Relaxed structures from a DFT study of Mg substituting for Cu at the (211) twin boundary in θ-CuAl2

They can include metastable forms and reference structures, such as a clean host or a free molecule. Learned potentials proposed many of the starting structures, and made any amorphous part.

A periodic cell (96 Al, 47 Cu and 1 Mg atoms), relaxed in r2SCAN with the first 24 atoms held:
144
Lattice="6.8402 -4.8015 0 1.689 9.603 0 0 0 28.1067" pbc="T T T"
Cu 1.464 2.077 0.713
Cu 2.308 6.878 0.713
Al 4.456 -0.753 1.02
Al 5.3 4.048 1.02
Al 5.98 -3.622 1.318
Al 6.825 1.18 1.318
Al 1.536 -0.371 1.495
Al 2.381 4.43 1.495
Al 3.8 1.877 1.702
Al 4.644 6.678 1.702
Cu 6.787 -1.255 1.821
Cu 7.631 3.546 1.821
Cu 1.587 2.341 26.371
Cu 2.431 7.142 26.371
Al 5.429 0.671 26.752
Al 6.273 5.473 26.752
Al 0.71 0.084 27.033
Al 1.554 4.885 27.033
Al 2.979 -1.721 27.088
Al 3.823 3.08 27.088
Al 6.177 -1.979 27.387
Al 7.022 2.823 27.387
Cu 3.087 0.707 27.653
Cu 3.932 5.509 27.653
Cu 5.323 0.286 3.053
Cu 6.168 5.087 3.054
Al 1.448 2.039 3.258
Al 2.293 6.841 3.257
Al 5.305 -2.2 3.702
Al 3.001 -0.591 3.669
Al 6.15 2.601 3.703
Al 3.845 4.211 3.671
Al 7.63 -0.103 4.002
Al 8.477 4.698 4
Cu 3.798 1.739 4.231
Cu 4.643 6.54 4.231
Cu 2.286 3.191 5.391
Cu 3.13 7.992 5.389
Al 5.288 0.197 5.599
Al 6.134 4.998 5.598
Al 6.79 -2.464 5.919
Al 7.636 2.336 5.92
Al 2.297 0.724 6.043
Al 3.141 5.526 6.044
Al 3.799 -1.922 6.334
Al 4.643 2.877 6.335
Cu 7.629 -0.141 6.548
Cu 8.476 4.662 6.545
Cu 5.288 -3.473 7.709
Cu 6.131 1.327 7.716
Al 2.276 3.104 7.936
Al 3.126 7.91 7.935
Al 6.118 -1.152 8.337
Al 3.786 0.462 8.267
Al 6.959 3.657 8.33
Al 4.631 5.267 8.264
Al 0.792 0.974 8.671
Al 1.641 5.779 8.664
Cu 3.781 -2.006 8.875
Cu 4.622 2.795 8.875
Cu 2.288 -0.564 10.07
Cu 3.131 4.231 10.067
Al 5.286 -3.521 10.247
Al 6.102 1.26 10.244
Al 0.79 3.355 10.53
Al 1.634 8.168 10.52
Al 3.158 1.761 10.719
Al 3.995 6.557 10.701
Al 4.627 -0.854 11.007
Al 5.473 3.977 10.991
Cu 0.783 0.882 11.221
Cu 1.612 5.673 11.192
Cu 6.123 -2.387 12.335
Cu 6.938 2.434 12.272
Al 2.261 -0.733 12.604
Al 3.126 4.124 12.628
Al 6.957 -0.096 12.925
Al 5.548 6.478 12.947
Al 4.715 1.695 12.974
Al 7.857 4.66 12.964
Al 1.589 1.961 13.264
Al 2.324 6.7 13.259
Cu 4.596 -0.761 13.564
Cu 5.441 4.077 13.567
Cu 7.073 2.688 14.725
Cu 6.275 -2.027 14.786
Al 3.333 0.726 15.046
Al 4.084 5.585 15.049
Al 1.842 3.707 15.236
Mg 2.716 8.348 15.278
Al 6.198 0.374 15.546
Al 6.917 5.136 15.486
Al 4.745 2.931 15.744
Al 3.943 -1.883 15.794
Al 0.904 1.323 15.899
Cu 1.748 6.048 15.908
Cu 3.249 4.546 17.117
Cu 2.388 -0.175 17.153
Al 7.109 2.764 17.289
Al 6.209 -1.939 17.423
Al 4.723 0.623 17.738
Al 5.57 5.428 17.748
Al 3.249 7.031 17.798
Al 2.442 2.291 17.86
Al 0.032 0.077 18.136
Al 0.941 4.926 18.09
Cu 3.882 -1.702 18.328
Cu 4.785 3.094 18.292
Cu 5.408 -3.169 19.5
Cu 6.274 1.633 19.471
Al 2.412 -0.159 19.699
Al 3.266 4.614 19.682
Al 0.901 2.481 20.039
Al 1.763 7.279 20.014
Al 5.407 -0.695 20.13
Al 6.251 4.098 20.124
Al 3.925 1.95 20.427
Al 4.743 6.739 20.427
Cu 0.921 4.958 20.64
Cu 0.069 0.15 20.656
Cu 2.419 3.481 21.811
Cu 3.26 8.279 21.813
Al 5.42 -3.108 22.047
Al 6.264 1.692 22.033
Al 3.916 -0.474 22.366
Al 1.586 1.15 22.431
Al 4.764 4.327 22.364
Al 2.43 5.952 22.425
Al 6.909 -0.976 22.765
Al 7.751 3.82 22.773
Cu 3.922 1.996 22.97
Cu 4.764 6.796 22.972
Cu 5.406 0.549 24.176
Cu 6.249 5.35 24.179
Al 2.42 3.512 24.338
Al 3.264 8.315 24.34
Al 6.897 -3.384 24.614
Al 7.741 1.419 24.612
Al 4.531 -1.778 24.821
Al 5.376 3.021 24.822
Al 3.077 0.816 25.092
Al 3.92 5.616 25.093
Cu 6.909 -0.902 25.316
Cu 7.753 3.898 25.317

A periodic cell (96 Al and 48 Cu atoms), relaxed in r2SCAN with the first 24 atoms held:
144
Lattice="6.8402 -4.8015 0 1.689 9.603 0 0 0 28.1067" pbc="T T T"
Cu 1.464 2.077 0.713
Cu 2.308 6.878 0.713
Al 4.456 -0.753 1.02
Al 5.3 4.048 1.02
Al 5.98 -3.622 1.318
Al 6.825 1.18 1.318
Al 1.536 -0.371 1.495
Al 2.381 4.43 1.495
Al 3.8 1.877 1.702
Al 4.644 6.678 1.702
Cu 6.787 -1.255 1.821
Cu 7.631 3.546 1.821
Cu 1.587 2.341 26.371
Cu 2.431 7.142 26.371
Al 5.429 0.671 26.752
Al 6.273 5.473 26.752
Al 0.71 0.084 27.033
Al 1.554 4.885 27.033
Al 2.979 -1.721 27.088
Al 3.823 3.08 27.088
Al 6.177 -1.979 27.387
Al 7.022 2.823 27.387
Cu 3.087 0.707 27.653
Cu 3.932 5.509 27.653
Cu 5.327 0.293 3.057
Cu 6.172 5.093 3.059
Al 1.456 2.054 3.266
Al 2.302 6.854 3.265
Al 5.314 -2.192 3.71
Al 3.006 -0.574 3.674
Al 6.16 2.61 3.712
Al 3.849 4.229 3.677
Al 7.637 -0.091 4.009
Al 8.484 4.712 4.006
Cu 3.807 1.757 4.239
Cu 4.653 6.558 4.24
Cu 2.299 3.214 5.407
Cu 3.144 8.017 5.403
Al 5.304 0.225 5.613
Al 6.151 5.027 5.614
Al 6.802 -2.432 5.93
Al 7.65 2.368 5.931
Al 2.317 0.746 6.058
Al 3.16 5.552 6.059
Al 3.815 -1.896 6.35
Al 4.659 2.906 6.346
Cu 7.648 -0.107 6.565
Cu 8.497 4.695 6.564
Cu 5.314 -3.436 7.732
Cu 6.154 1.365 7.737
Al 2.301 3.15 7.961
Al 3.158 7.957 7.96
Al 3.811 0.504 8.283
Al 4.654 5.318 8.286
Al 6.146 -1.114 8.361
Al 6.988 3.694 8.352
Al 0.825 1.011 8.701
Al 1.666 5.832 8.684
Cu 3.811 -1.962 8.901
Cu 4.647 2.846 8.888
Cu 2.33 -0.52 10.108
Cu 3.161 4.298 10.089
Al 5.328 -3.476 10.272
Al 6.138 1.33 10.275
Al 0.839 3.414 10.549
Al 1.669 8.243 10.571
Al 3.197 1.813 10.72
Al 4.036 6.617 10.752
Al 4.672 -0.801 11.025
Al 5.498 4.036 11.002
Cu 1.647 5.76 11.22
Cu 0.828 0.915 11.266
Cu 6.189 -2.326 12.33
Cu 6.967 2.529 12.308
Al 2.334 -0.668 12.691
Al 3.16 4.238 12.653
Al 7.047 -0.041 12.974
Al 4.741 1.732 12.972
Al 5.639 6.51 12.959
Al 1.692 2.057 13.231
Al 7.995 4.726 13.157
Al 2.31 6.801 13.316
Cu 4.697 -0.718 13.582
Cu 5.465 4.114 13.579
Cu 6.228 -2.18 14.794
Cu 7.103 2.761 14.772
Al 3.348 0.73 15.044
Al 4.028 5.585 15.039
Cu 3.143 8.125 15.115
Al 1.692 3.579 15.376
Al 6.165 0.337 15.536
Al 6.735 5.139 15.551
Al 0.8 0.922 15.675
Al 4.732 2.936 15.741
Al 3.92 -1.882 15.786
Cu 1.704 6.029 15.847
Cu 2.355 -0.241 17.102
Cu 3.186 4.495 17.092
Al 7.065 2.738 17.305
Al 6.236 -2.078 17.355
Al 3.181 7.052 17.645
Al 4.69 0.579 17.716
Al 2.367 2.191 17.765
Al 5.448 5.405 17.821
Al 0.008 0.047 18.137
Al 0.889 4.882 18.052
Cu 3.87 -1.736 18.309
Cu 4.721 3.042 18.29
Cu 5.382 -3.203 19.487
Cu 6.238 1.592 19.457
Al 2.376 -0.209 19.664
Al 3.228 4.583 19.654
Al 1.759 7.241 19.948
Al 0.889 2.43 20
Al 5.379 -0.737 20.115
Al 6.229 4.047 20.116
Al 3.881 1.9 20.411
Al 4.718 6.701 20.414
Cu 0.896 4.918 20.606
Cu 0.037 0.111 20.65
Cu 2.394 3.448 21.788
Cu 3.237 8.242 21.788
Al 5.4 -3.135 22.034
Al 6.239 1.659 22.014
Al 3.897 -0.498 22.358
Al 1.565 1.118 22.415
Al 4.744 4.302 22.356
Al 2.403 5.922 22.405
Al 6.89 -1.001 22.756
Al 7.73 3.79 22.767
Cu 3.902 1.972 22.959
Cu 4.745 6.771 22.961
Cu 5.395 0.533 24.169
Cu 6.237 5.334 24.175
Al 2.406 3.5 24.32
Al 3.252 8.303 24.324
Al 6.892 -3.395 24.609
Al 7.734 1.408 24.608
Al 4.521 -1.794 24.81
Al 5.365 3.005 24.812
Al 3.067 0.802 25.089
Al 3.91 5.604 25.09
Cu 6.902 -0.912 25.312
Cu 7.748 3.889 25.313

A slab (96 Al, 47 Cu and 1 Mg atoms), relaxed in r2SCAN with the first 24 atoms held:
144
Lattice="6.8402 -4.8015 0 1.689 9.603 0 0 0 39.64" pbc="T T F"
Cu 1.571 2.317 17.955
Cu 2.416 7.118 17.955
Al 5.417 0.649 18.338
Al 6.262 5.45 18.338
Al 0.703 0.057 18.611
Al 1.547 4.858 18.611
Al 2.96 -1.743 18.666
Al 3.805 3.059 18.666
Al 6.166 -2.003 18.966
Al 7.01 2.799 18.966
Cu 3.075 0.682 19.226
Cu 3.92 5.484 19.226
Cu 1.445 2.041 20.403
Cu 2.289 6.843 20.403
Al 4.431 -0.789 20.708
Al 5.276 4.013 20.708
Al 5.963 -3.666 20.989
Al 6.808 1.135 20.989
Al 1.511 -0.405 21.178
Al 2.356 4.396 21.178
Al 3.778 1.839 21.382
Al 4.623 6.64 21.382
Cu 6.763 -1.296 21.505
Cu 7.607 3.505 21.505
Mg 7.1 2.652 5.735
Cu 6.249 -2.072 6.479
Al 3.425 1.107 6.908
Al 4.117 5.912 6.855
Al 6.153 0.31 7.042
Al 1.684 3.509 7.049
Al 7.034 5.26 7.033
Al 2.536 8.318 7.112
Al 4.016 -1.616 7.27
Al 4.871 3.33 7.28
Cu 1.661 6.026 7.426
Cu 0.939 1.183 7.47
Cu 2.401 -0.274 8.733
Cu 3.181 4.553 8.725
Al 7.063 2.724 8.863
Al 6.268 -2.106 8.97
Al 4.745 0.558 9.331
Al 5.565 5.375 9.297
Al 2.385 2.196 9.421
Al 3.224 6.991 9.426
Al 0.88 4.881 9.647
Al 0.063 0.038 9.658
Cu 4.743 3.058 9.847
Cu 3.91 -1.76 9.872
Cu 6.24 1.59 11.049
Cu 5.396 -3.235 11.065
Al 2.407 -0.24 11.279
Al 3.232 4.568 11.265
Al 0.889 2.423 11.592
Al 1.723 7.231 11.586
Al 5.389 -0.758 11.7
Al 6.224 4.05 11.679
Al 3.9 1.909 11.993
Al 4.743 6.695 12
Cu 0.049 0.089 12.22
Cu 0.886 4.9 12.219
Cu 2.392 3.428 13.383
Cu 3.238 8.224 13.385
Al 5.396 -3.167 13.615
Al 6.239 1.642 13.609
Al 3.891 -0.517 13.935
Al 4.739 4.284 13.931
Al 1.565 1.103 13.996
Al 2.407 5.9 13.998
Al 6.883 -1.027 14.342
Al 7.729 3.771 14.345
Cu 3.903 1.955 14.549
Cu 4.746 6.753 14.551
Cu 5.385 0.508 15.751
Cu 6.23 5.311 15.753
Al 2.401 3.474 15.911
Al 3.246 8.273 15.913
Al 6.879 -3.414 16.191
Al 7.722 1.388 16.195
Al 4.512 -1.816 16.406
Al 5.356 2.985 16.404
Al 3.059 0.78 16.673
Al 3.903 5.582 16.673
Cu 6.893 -0.932 16.894
Cu 7.739 3.87 16.893
Cu 5.307 0.254 22.737
Cu 6.152 5.056 22.738
Al 1.437 2.012 22.947
Al 2.282 6.813 22.946
Al 5.289 -2.232 23.386
Al 2.982 -0.616 23.352
Al 6.133 2.57 23.385
Al 3.827 4.186 23.352
Al 7.615 -0.13 23.689
Al 8.46 4.671 23.689
Cu 3.784 1.711 23.921
Cu 4.629 6.512 23.921
Cu 2.275 3.174 25.08
Cu 3.12 7.976 25.08
Al 5.281 0.172 25.291
Al 6.126 4.973 25.291
Al 6.777 -2.479 25.614
Al 7.622 2.322 25.614
Al 2.281 0.709 25.734
Al 3.125 5.51 25.733
Al 3.784 -1.953 26.026
Al 4.629 2.848 26.025
Cu 7.621 -0.154 26.241
Cu 8.465 4.647 26.241
Cu 5.281 -3.49 27.417
Cu 6.125 1.312 27.416
Al 2.284 3.128 27.643
Al 3.128 7.929 27.644
Al 6.116 -1.159 28.042
Al 3.775 0.471 27.961
Al 6.96 3.643 28.041
Al 4.619 5.272 27.96
Al 0.791 0.983 28.367
Al 1.635 5.784 28.366
Cu 3.779 -2 28.565
Cu 4.623 2.801 28.565
Cu 2.297 -0.526 29.792
Cu 3.142 4.276 29.791
Al 5.293 -3.509 29.982
Al 6.137 1.292 29.981
Al 0.778 3.424 30.212
Al 1.622 8.226 30.211
Al 3.148 1.789 30.335
Al 3.993 6.591 30.335
Al 4.648 -0.865 30.668
Al 5.493 3.936 30.666
Cu 0.772 0.963 30.917
Cu 1.617 5.764 30.916
Cu 6.136 -2.362 32.166
Cu 6.981 2.44 32.165
Al 2.434 -0.304 32.393
Al 3.278 4.496 32.392
Al 6.934 -0.047 32.59
Al 7.779 4.755 32.589
Al 4.588 1.696 32.651
Al 5.432 6.498 32.652
Al 1.741 2.346 32.756
Al 2.587 7.148 32.753
Cu 4.657 -0.752 33.157
Cu 5.501 4.05 33.155

A slab (96 Al, 47 Cu and 1 Mg atoms), relaxed in r2SCAN with the first 24 atoms held:
144
Lattice="6.8402 -4.8015 0 1.689 9.603 0 0 0 39.64" pbc="T T F"
Cu 1.571 2.317 17.955
Cu 2.416 7.118 17.955
Al 5.417 0.649 18.338
Al 6.262 5.45 18.338
Al 0.703 0.057 18.611
Al 1.547 4.858 18.611
Al 2.96 -1.743 18.666
Al 3.805 3.059 18.666
Al 6.166 -2.003 18.966
Al 7.01 2.799 18.966
Cu 3.075 0.682 19.226
Cu 3.92 5.484 19.226
Cu 1.445 2.041 20.403
Cu 2.289 6.843 20.403
Al 4.431 -0.789 20.708
Al 5.276 4.013 20.708
Al 5.963 -3.666 20.989
Al 6.808 1.135 20.989
Al 1.511 -0.405 21.178
Al 2.356 4.396 21.178
Al 3.778 1.839 21.382
Al 4.623 6.64 21.382
Cu 6.763 -1.296 21.505
Cu 7.607 3.505 21.505
Cu 6.272 -1.971 6.474
Cu 7.116 2.831 6.478
Al 3.359 1.128 6.881
Al 4.203 5.931 6.883
Al 6.203 0.478 6.981
Al 7.047 5.282 6.977
Al 2.553 8.338 7.05
Al 1.706 3.537 7.051
Al 4.051 -1.524 7.243
Al 4.895 3.279 7.247
Cu 0.912 1.222 7.468
Cu 1.756 6.024 7.472
Cu 2.39 -0.255 8.719
Cu 3.234 4.546 8.719
Al 6.265 -2.08 8.965
Al 7.111 2.722 8.968
Al 4.765 0.571 9.3
Al 5.611 5.373 9.298
Al 2.396 2.205 9.423
Al 3.24 7.007 9.423
Al 0.069 0.078 9.652
Al 0.912 4.878 9.654
Cu 3.915 -1.744 9.848
Cu 4.76 3.059 9.848
Cu 5.396 -3.216 11.069
Cu 6.24 1.586 11.071
Al 2.408 -0.234 11.268
Al 3.252 4.567 11.268
Al 0.891 2.429 11.59
Al 1.736 7.23 11.591
Al 5.387 -0.744 11.687
Al 6.231 4.058 11.686
Al 3.903 1.907 11.992
Al 4.747 6.709 11.991
Cu 0.053 0.098 12.216
Cu 0.897 4.899 12.217
Cu 2.397 3.429 13.383
Cu 3.241 8.231 13.382
Al 5.398 -3.159 13.614
Al 6.242 1.642 13.615
Al 3.895 -0.513 13.933
Al 4.74 4.289 13.931
Al 1.565 1.106 13.998
Al 2.41 5.907 13.999
Al 6.888 -1.025 14.344
Al 7.732 3.777 14.344
Cu 3.903 1.958 14.551
Cu 4.748 6.76 14.55
Cu 5.387 0.511 15.749
Cu 6.231 5.312 15.749
Al 2.401 3.475 15.913
Al 3.246 8.275 15.912
Al 6.878 -3.41 16.191
Al 7.723 1.391 16.192
Al 4.512 -1.813 16.405
Al 5.358 2.988 16.405
Al 3.06 0.783 16.672
Al 3.904 5.585 16.671
Cu 6.893 -0.93 16.895
Cu 7.739 3.873 16.895
Cu 5.309 0.249 22.739
Cu 6.151 5.055 22.739
Al 1.438 2.005 22.947
Al 2.28 6.811 22.947
Al 3.83 4.178 23.349
Al 5.291 -2.236 23.389
Al 2.982 -0.622 23.351
Al 6.132 2.568 23.377
Al 7.621 -0.139 23.685
Al 8.459 4.669 23.692
Cu 3.786 1.703 23.914
Cu 4.63 6.507 23.924
Cu 2.28 3.162 25.078
Cu 3.121 7.969 25.079
Al 5.283 0.165 25.285
Al 6.127 4.966 25.297
Al 6.782 -2.496 25.618
Al 7.625 2.311 25.601
Al 2.285 0.701 25.735
Al 3.13 5.498 25.737
Al 3.786 -1.963 26.026
Al 4.634 2.836 26.02
Cu 7.622 -0.17 26.231
Cu 8.468 4.634 26.245
Cu 5.289 -3.502 27.43
Cu 6.13 1.297 27.396
Al 2.281 3.089 27.632
Al 3.126 7.917 27.647
Al 4.64 5.243 27.947
Al 3.784 0.463 27.97
Al 6.128 -1.167 28.062
Al 6.976 3.616 28.051
Al 0.786 0.958 28.389
Al 1.635 5.77 28.353
Cu 3.773 -2.01 28.549
Cu 4.644 2.772 28.575
Cu 3.131 4.255 29.719
Cu 2.317 -0.528 29.794
Al 5.257 -3.56 29.981
Al 6.183 1.283 29.984
Al 0.798 3.407 30.256
Al 3.966 6.566 30.308
Al 1.612 8.175 30.258
Al 3.188 1.79 30.399
Al 4.694 -0.881 30.626
Al 5.455 3.871 30.728
Cu 0.746 0.879 30.948
Cu 1.602 5.778 30.91
Cu 6.106 -2.392 32.13
Al 3.167 4.366 32.284
Al 2.511 -0.347 32.387
Al 7.615 4.691 32.546
Al 5.42 6.536 32.593
Al 7.217 -0.205 32.719
Al 2.613 7.1 32.761
Al 4.324 1.845 32.902
Al 1.626 2.188 32.855
Cu 4.82 -0.577 33.091
Cu 5.365 4.088 33.205
Mg 6.895 2.241 34.038

A slab (96 Al, 47 Cu and 1 Mg atoms), relaxed in r2SCAN with the first 24 atoms held:
144
Lattice="6.8402 -4.8015 0 1.689 9.603 0 0 0 39.64" pbc="T T F"
Cu 1.571 2.317 17.955
Cu 2.416 7.118 17.955
Al 5.417 0.649 18.338
Al 6.262 5.45 18.338
Al 0.703 0.057 18.611
Al 1.547 4.858 18.611
Al 2.96 -1.743 18.666
Al 3.805 3.059 18.666
Al 6.166 -2.003 18.966
Al 7.01 2.799 18.966
Cu 3.075 0.682 19.226
Cu 3.92 5.484 19.226
Cu 1.445 2.041 20.403
Cu 2.289 6.843 20.403
Al 4.431 -0.789 20.708
Al 5.276 4.013 20.708
Al 5.963 -3.666 20.989
Al 6.808 1.135 20.989
Al 1.511 -0.405 21.178
Al 2.356 4.396 21.178
Al 3.778 1.839 21.382
Al 4.623 6.64 21.382
Cu 6.763 -1.296 21.505
Cu 7.607 3.505 21.505
Cu 6.273 -1.971 6.478
Cu 7.118 2.831 6.478
Al 3.363 1.131 6.888
Al 4.204 5.932 6.882
Al 6.205 0.478 6.984
Al 7.049 5.282 6.979
Al 1.707 3.538 7.054
Al 2.554 8.338 7.052
Al 4.052 -1.524 7.247
Al 4.898 3.282 7.246
Cu 0.914 1.222 7.471
Cu 1.757 6.024 7.472
Cu 2.391 -0.255 8.721
Cu 3.235 4.547 8.72
Al 6.267 -2.079 8.968
Al 7.112 2.723 8.969
Al 4.766 0.571 9.303
Al 5.611 5.373 9.299
Al 2.397 2.206 9.426
Al 3.242 7.006 9.424
Al 0.07 0.078 9.654
Al 0.914 4.879 9.655
Cu 3.917 -1.744 9.85
Cu 4.761 3.058 9.848
Cu 5.397 -3.216 11.071
Cu 6.241 1.586 11.072
Al 2.41 -0.234 11.27
Al 3.254 4.567 11.269
Al 0.892 2.429 11.592
Al 1.737 7.23 11.592
Al 5.388 -0.744 11.688
Al 6.232 4.058 11.686
Al 3.904 1.907 11.992
Al 4.748 6.708 11.992
Cu 0.054 0.098 12.218
Cu 0.899 4.9 12.218
Cu 2.398 3.429 13.383
Cu 3.242 8.231 13.383
Al 5.399 -3.16 13.616
Al 6.243 1.641 13.616
Al 3.896 -0.513 13.933
Al 4.74 4.288 13.931
Al 1.566 1.106 14
Al 2.41 5.907 14.001
Al 6.888 -1.025 14.344
Al 7.733 3.776 14.345
Cu 3.904 1.958 14.552
Cu 4.749 6.759 14.55
Cu 5.387 0.511 15.75
Cu 6.231 5.311 15.75
Al 2.4 3.474 15.913
Al 3.247 8.275 15.913
Al 6.878 -3.41 16.192
Al 7.723 1.39 16.193
Al 4.512 -1.813 16.406
Al 5.359 2.987 16.406
Al 3.059 0.782 16.673
Al 3.904 5.584 16.671
Cu 6.894 -0.93 16.895
Cu 7.74 3.872 16.895
Cu 5.309 0.253 22.739
Cu 6.151 5.055 22.737
Al 2.276 6.809 22.943
Al 1.441 2.011 22.95
Al 5.287 -2.234 23.381
Al 2.985 -0.617 23.35
Al 6.134 2.568 23.381
Al 3.827 4.179 23.351
Al 7.618 -0.137 23.693
Al 8.46 4.67 23.684
Cu 3.79 1.711 23.918
Cu 4.626 6.503 23.924
Cu 2.283 3.166 25.09
Cu 3.117 7.967 25.07
Al 5.286 0.184 25.297
Al 6.13 4.96 25.29
Al 6.789 -2.49 25.601
Al 7.623 2.315 25.609
Al 2.292 0.698 25.726
Al 3.127 5.499 25.739
Al 3.794 -1.947 25.992
Al 4.63 2.838 26.049
Cu 7.622 -0.159 26.24
Cu 8.476 4.643 26.233
Cu 5.301 -3.492 27.405
Cu 6.133 1.308 27.426
Al 3.101 7.929 27.637
Al 2.291 3.114 27.652
Al 4.649 5.214 27.91
Al 6.147 -1.166 28.045
Al 3.768 0.498 27.984
Al 6.981 3.629 28.037
Al 0.807 0.981 28.383
Al 1.627 5.769 28.388
Cu 3.749 -2.007 28.475
Cu 4.656 2.764 28.639
Cu 3.137 4.251 29.749
Cu 2.305 -0.508 29.795
Al 5.338 -3.546 29.941
Al 6.207 1.299 30.02
Al 3.942 6.573 30.171
Al 0.837 3.415 30.267
Al 1.568 8.258 30.258
Al 4.672 -0.973 30.451
Al 3.335 1.811 30.62
Al 5.482 3.997 30.721
Cu 0.821 0.925 30.983
Cu 1.641 5.841 30.992
Cu 6.056 -2.235 32.088
Cu 5.164 0.426 32.264
Al 3.148 4.393 32.292
Al 5.434 6.532 32.387
Al 2.78 -0.148 32.483
Al 7.657 4.934 32.631
Al 2.872 7.379 32.589
Al 7.357 -0.318 32.87
Mg 6.876 2.321 32.921
Al 1.468 2.123 33.056
Cu 5.336 4.269 33.274
Al 4.044 2.152 33.501

A slab (96 Al and 48 Cu atoms), relaxed in r2SCAN with the first 24 atoms held:
144
Lattice="6.8402 -4.8015 0 1.689 9.603 0 0 0 39.64" pbc="T T F"
Cu 1.571 2.317 17.955
Cu 2.416 7.118 17.955
Al 5.417 0.649 18.338
Al 6.262 5.45 18.338
Al 0.703 0.057 18.611
Al 1.547 4.858 18.611
Al 2.96 -1.743 18.666
Al 3.805 3.059 18.666
Al 6.166 -2.003 18.966
Al 7.01 2.799 18.966
Cu 3.075 0.682 19.226
Cu 3.92 5.484 19.226
Cu 1.445 2.041 20.403
Cu 2.289 6.843 20.403
Al 4.431 -0.789 20.708
Al 5.276 4.013 20.708
Al 5.963 -3.666 20.989
Al 6.808 1.135 20.989
Al 1.511 -0.405 21.178
Al 2.356 4.396 21.178
Al 3.778 1.839 21.382
Al 4.623 6.64 21.382
Cu 6.763 -1.296 21.505
Cu 7.607 3.505 21.505
Cu 6.273 -1.973 6.478
Cu 7.118 2.829 6.479
Al 3.362 1.129 6.888
Al 4.204 5.93 6.883
Al 6.204 0.477 6.985
Al 7.049 5.28 6.979
Al 1.707 3.536 7.055
Al 2.553 8.337 7.053
Al 4.052 -1.525 7.247
Al 4.898 3.28 7.246
Cu 0.913 1.221 7.472
Cu 1.757 6.023 7.473
Cu 2.39 -0.257 8.722
Cu 3.235 4.545 8.721
Al 6.267 -2.08 8.968
Al 7.112 2.721 8.969
Al 4.766 0.57 9.303
Al 5.611 5.372 9.3
Al 2.397 2.204 9.426
Al 3.241 7.005 9.425
Al 0.07 0.077 9.654
Al 0.914 4.878 9.655
Cu 3.917 -1.745 9.849
Cu 4.761 3.057 9.848
Cu 5.397 -3.217 11.071
Cu 6.241 1.585 11.072
Al 2.41 -0.236 11.27
Al 3.254 4.566 11.269
Al 0.892 2.428 11.592
Al 1.737 7.229 11.592
Al 5.388 -0.746 11.688
Al 6.232 4.057 11.686
Al 3.904 1.906 11.992
Al 4.748 6.707 11.992
Cu 0.054 0.097 12.218
Cu 0.899 4.899 12.218
Cu 2.398 3.428 13.383
Cu 3.242 8.23 13.383
Al 5.399 -3.16 13.616
Al 6.244 1.641 13.616
Al 3.897 -0.514 13.931
Al 4.74 4.288 13.931
Al 1.566 1.105 13.999
Al 2.411 5.906 14
Al 6.889 -1.026 14.345
Al 7.734 3.775 14.345
Cu 3.904 1.957 14.552
Cu 4.748 6.758 14.551
Cu 5.387 0.51 15.749
Cu 6.231 5.311 15.749
Al 2.4 3.474 15.912
Al 3.248 8.275 15.913
Al 6.878 -3.411 16.193
Al 7.724 1.39 16.192
Al 4.512 -1.814 16.405
Al 5.358 2.987 16.406
Al 3.059 0.782 16.673
Al 3.903 5.583 16.672
Cu 6.894 -0.93 16.896
Cu 7.74 3.872 16.895
Cu 5.308 0.255 22.74
Cu 6.151 5.055 22.738
Al 1.441 2.011 22.948
Al 2.277 6.81 22.942
Al 2.984 -0.616 23.35
Al 5.288 -2.234 23.381
Al 6.136 2.569 23.384
Al 3.828 4.179 23.352
Al 7.619 -0.135 23.692
Al 8.46 4.671 23.683
Cu 3.789 1.711 23.921
Cu 4.626 6.506 23.923
Cu 2.281 3.165 25.09
Cu 3.118 7.972 25.069
Al 5.285 0.18 25.296
Al 6.125 4.957 25.291
Al 6.783 -2.486 25.606
Al 7.626 2.315 25.614
Al 2.289 0.701 25.733
Al 3.127 5.5 25.735
Al 3.793 -1.949 25.997
Al 4.626 2.838 26.054
Cu 7.622 -0.16 26.238
Cu 8.472 4.646 26.229
Cu 5.294 -3.496 27.406
Cu 6.128 1.303 27.422
Al 3.107 7.942 27.631
Al 2.294 3.119 27.657
Al 4.641 5.224 27.925
Al 6.131 -1.168 28.044
Al 3.766 0.489 27.992
Al 6.977 3.63 28.036
Al 0.798 0.995 28.381
Al 1.648 5.767 28.351
Cu 3.745 -2.015 28.485
Cu 4.655 2.757 28.64
Cu 2.284 -0.491 29.789
Cu 3.17 4.242 29.773
Al 5.333 -3.549 29.955
Al 6.2 1.233 29.998
Al 3.96 6.598 30.216
Al 1.599 8.256 30.224
Al 0.828 3.42 30.25
Al 4.606 -1.023 30.503
Al 3.318 1.788 30.617
Al 5.523 3.942 30.713
Cu 1.679 5.817 30.885
Cu 0.803 0.969 30.992
Cu 6.052 -2.186 32.145
Cu 5.134 0.482 32.202
Cu 6.932 2.39 32.272
Al 3.222 4.453 32.344
Al 2.69 -0.183 32.48
Al 5.416 6.466 32.456
Al 7.678 4.831 32.568
Al 2.687 7.288 32.674
Al 7.374 -0.071 32.82
Al 1.515 2.28 32.968
Cu 5.447 4.125 33.233
Al 4.085 2.133 33.487
